Relaxed crystal structures

Pb2S (P63/mmc), relaxed in r2SCAN+rVV10:
{"group": "P6_3/mmc", "cell": {"a": 3.67, "c": 13.779}, "sites": [["Pb", "4f", "1/3", "2/3", 0.1061], ["S", "2b", 0, 0, 0.25]]}

Pb2S (P4/nmm), relaxed in r2SCAN+rVV10:
{"group": "P4/nmm", "origin": 2, "cell": {"a": 4.298, "c": 9.219}, "sites": [["Pb", "2a", 0.75, 0.25, 0], ["Pb", "2c", 0.25, 0.25, 0.3483], ["S", "2c", 0.25, 0.25, 0.6448]]}

Pb2S (P4/nmm), relaxed in r2SCAN+rVV10:
{"group": "P4/nmm", "origin": 2, "cell": {"a": 4.197, "c": 122.966}, "sites": [["Pb", "2c", 0.25, 0.25, 0.1748], ["Pb", "2c", 0.25, 0.25, 0.1475], ["Pb", "2c", 0.25, 0.25, 0.1195], ["Pb", "2c", 0.25, 0.25, 0.0914], ["Pb", "2c", 0.25, 0.25, 0.0635], ["Pb", "2c", 0.25, 0.25, 0.0353], ["Pb", "2c", 0.25, 0.25, 0.0071], ["Pb", "2c", 0.25, 0.25, 0.9789], ["Pb", "2c", 0.25, 0.25, 0.9506], ["Pb", "2c", 0.25, 0.25, 0.9224], ["Pb", "2c", 0.25, 0.25, 0.894], ["Pb", "2c", 0.25, 0.25, 0.8655], ["Pb", "2c", 0.25, 0.25, 0.837], ["Pb", "2c", 0.25, 0.25, 0.2219], ["Pb", "2c", 0.25, 0.25, 0.2704], ["Pb", "2c", 0.25, 0.25, 0.3188], ["Pb", "2c", 0.25, 0.25, 0.3671], ["Pb", "2c", 0.25, 0.25, 0.4155], ["Pb", "2c", 0.25, 0.25, 0.4638], ["Pb", "2c", 0.25, 0.25, 0.5121], ["Pb", "2c", 0.25, 0.25, 0.5604], ["Pb", "2c", 0.25, 0.25, 0.6087], ["Pb", "2c", 0.25, 0.25, 0.657], ["Pb", "2c", 0.25, 0.25, 0.7052], ["Pb", "2c", 0.25, 0.25, 0.7536], ["Pb", "2c", 0.25, 0.25, 0.8025], ["S", "2c", 0.25, 0.25, 0.1991], ["S", "2c", 0.25, 0.25, 0.2468], ["S", "2c", 0.25, 0.25, 0.2949], ["S", "2c", 0.25, 0.25, 0.343], ["S", "2c", 0.25, 0.25, 0.3913], ["S", "2c", 0.25, 0.25, 0.4396], ["S", "2c", 0.25, 0.25, 0.4879], ["S", "2c", 0.25, 0.25, 0.5363], ["S", "2c", 0.25, 0.25, 0.5846], ["S", "2c", 0.25, 0.25, 0.633], ["S", "2c", 0.25, 0.25, 0.6815], ["S", "2c", 0.25, 0.25, 0.7301], ["S", "2c", 0.25, 0.25, 0.7794]]}

Pb2S (Pmma), relaxed in r2SCAN+rVV10:
{"group": "Pmma", "cell": {"a": 5.913, "b": 61.827, "c": 5.941}, "sites": [["Pb", "2e", 0.25, 0, 0.334], ["Pb", "4k", 0.25, 0.0282, 0.8313], ["Pb", "4k", 0.25, 0.0559, 0.3353], ["Pb", "4k", 0.25, 0.0852, 0.8332], ["Pb", "4k", 0.25, 0.1112, 0.3337], ["Pb", "4k", 0.25, 0.1415, 0.8366], ["Pb", "4k", 0.25, 0.1659, 0.3358], ["S", "4k", 0.25, 0.2138, 0.2472], ["Pb", "4k", 0.25, 0.2111, 0.7551], ["Pb", "4k", 0.25, 0.2594, 0.2509], ["S", "4k", 0.25, 0.2572, 0.7489], ["S", "4k", 0.25, 0.3087, 0.2496], ["Pb", "4k", 0.25, 0.308, 0.7503], ["Pb", "4k", 0.25, 0.3557, 0.2501], ["S", "4k", 0.25, 0.355, 0.7499], ["S", "4k", 0.25, 0.4042, 0.25], ["Pb", "4k", 0.25, 0.404, 0.75], ["Pb", "4k", 0.25, 0.4519, 0.25], ["S", "4k", 0.25, 0.4517, 0.75], ["S", "2f", 0.25, 0.5, 0.25], ["Pb", "2f", 0.25, 0.5, 0.75]]}

Pb2S (C2/m), relaxed in r2SCAN+rVV10:
{"group": "C2/m", "cell": {"a": 5.949, "b": 17.81, "c": 23.663, "beta": 94.33}, "sites": [["Pb", "2a", 0, 0, 0], ["Pb", "4g", 0, 0.1918, 0], ["Pb", "4g", 0, 0.4063, 0], ["Pb", "4i", 0.3792, 0, 0.1285], ["Pb", "8j", 0.3871, 0.1984, 0.1084], ["Pb", "8j", 0.3819, 0.3973, 0.12], ["Pb", "4i", 0.9235, 0, 0.2513], ["Pb", "8j", 0.9242, 0.3318, 0.2497], ["S", "4i", 0.4246, 0, 0.2515], ["S", "8j", 0.4252, 0.3338, 0.2506], ["Pb", "4i", 0.4622, 0, 0.3751], ["Pb", "8j", 0.4619, 0.3331, 0.3728], ["S", "4i", 0.9623, 0, 0.3732], ["S", "8j", 0.9625, 0.3336, 0.3727], ["Pb", "2c", 0, 0, 0.5], ["Pb", "4h", 0, 0.3319, 0.5], ["S", "2d", 0, 0.5, 0.5], ["S", "4h", 0, 0.1665, 0.5]]}

Pb2S (P-3), relaxed in r2SCAN+rVV10:
{"group": "P-3", "cell": {"a": 7.124, "c": 28.91}, "sites": [["Pb", "1a", 0, 0, 0], ["Pb", "3e", 0.5, 0, 0], ["Pb", "2d", "1/3", "2/3", 0.0991], ["Pb", "6g", 0.7954, 0.6656, 0.0967], ["Pb", "6g", 0.6296, -0.037, 0.196], ["S", "6g", 0.333, 0.0042, 0.2564], ["Pb", "2c", 0, 0, 0.3176], ["Pb", "2d", "1/3", "2/3", 0.318], ["Pb", "2d", "1/3", "2/3", 0.6822], ["S", "6g", 0.6669, 0.0005, 0.3783], ["Pb", "6g", 0.3333, -0.0001, 0.4393], ["S", "1b", 0, 0, 0.5], ["S", "2d", "1/3", "2/3", 0.5]]}

Pb2S (Pmmn), relaxed in r2SCAN+rVV10:
{"group": "Pmmn", "origin": 2, "cell": {"a": 4.213, "b": 4.182, "c": 122.959}, "sites": [["Pb", "2a", 0.25, 0.25, 0.1745], ["Pb", "2a", 0.25, 0.25, 0.1478], ["Pb", "2a", 0.25, 0.25, 0.1194], ["Pb", "2a", 0.25, 0.25, 0.0916], ["Pb", "2a", 0.25, 0.25, 0.0634], ["Pb", "2a", 0.25, 0.25, 0.0352], ["Pb", "2a", 0.25, 0.25, 0.0068], ["Pb", "2a", 0.25, 0.25, 0.9788], ["Pb", "2a", 0.25, 0.25, 0.9504], ["Pb", "2a", 0.25, 0.25, 0.9224], ["Pb", "2a", 0.25, 0.25, 0.8941], ["Pb", "2a", 0.25, 0.25, 0.8652], ["Pb", "2a", 0.25, 0.25, 0.8373], ["Pb", "2b", 0.25, 0.75, 0.2216], ["Pb", "2b", 0.25, 0.75, 0.2703], ["Pb", "2b", 0.25, 0.75, 0.3187], ["Pb", "2b", 0.25, 0.75, 0.3671], ["Pb", "2b", 0.25, 0.75, 0.4154], ["Pb", "2b", 0.25, 0.75, 0.4637], ["Pb", "2b", 0.25, 0.75, 0.5121], ["Pb", "2b", 0.25, 0.75, 0.5604], ["Pb", "2b", 0.25, 0.75, 0.6087], ["Pb", "2b", 0.25, 0.75, 0.657], ["Pb", "2b", 0.25, 0.75, 0.7053], ["Pb", "2b", 0.25, 0.75, 0.7536], ["Pb", "2b", 0.25, 0.75, 0.8018], ["S", "2b", 0.25, 0.75, 0.1987], ["S", "2b", 0.25, 0.75, 0.2467], ["S", "2b", 0.25, 0.75, 0.2948], ["S", "2b", 0.25, 0.75, 0.343], ["S", "2b", 0.25, 0.75, 0.3913], ["S", "2b", 0.25, 0.75, 0.4396], ["S", "2b", 0.25, 0.75, 0.4879], ["S", "2b", 0.25, 0.75, 0.5363], ["S", "2b", 0.25, 0.75, 0.5846], ["S", "2b", 0.25, 0.75, 0.633], ["S", "2b", 0.25, 0.75, 0.6814], ["S", "2b", 0.25, 0.75, 0.73], ["S", "2b", 0.25, 0.75, 0.7789]]}

Pb2S (P4/nmm), relaxed in r2SCAN+rVV10:
{"group": "P4/nmm", "origin": 2, "cell": {"a": 4.195, "c": 75.932}, "sites": [["Pb", "2c", 0.25, 0.25, 0.012], ["Pb", "2c", 0.25, 0.25, 0.0577], ["Pb", "2c", 0.25, 0.25, 0.104], ["Pb", "2c", 0.25, 0.25, 0.1497], ["Pb", "2c", 0.25, 0.25, 0.2057], ["Pb", "2c", 0.25, 0.25, 0.2849], ["Pb", "2c", 0.25, 0.25, 0.3632], ["Pb", "2c", 0.25, 0.25, 0.4414], ["Pb", "2c", 0.25, 0.25, 0.5196], ["Pb", "2c", 0.25, 0.25, 0.5979], ["Pb", "2c", 0.25, 0.25, 0.6763], ["Pb", "2c", 0.25, 0.25, 0.7548], ["Pb", "2c", 0.25, 0.25, 0.8313], ["Pb", "2c", 0.25, 0.25, 0.8756], ["Pb", "2c", 0.25, 0.25, 0.921], ["Pb", "2c", 0.25, 0.25, 0.9663], ["S", "2c", 0.25, 0.25, 0.243], ["S", "2c", 0.25, 0.25, 0.3229], ["S", "2c", 0.25, 0.25, 0.4017], ["S", "2c", 0.25, 0.25, 0.4802], ["S", "2c", 0.25, 0.25, 0.5584], ["S", "2c", 0.25, 0.25, 0.6365], ["S", "2c", 0.25, 0.25, 0.7143], ["S", "2c", 0.25, 0.25, 0.7916]]}
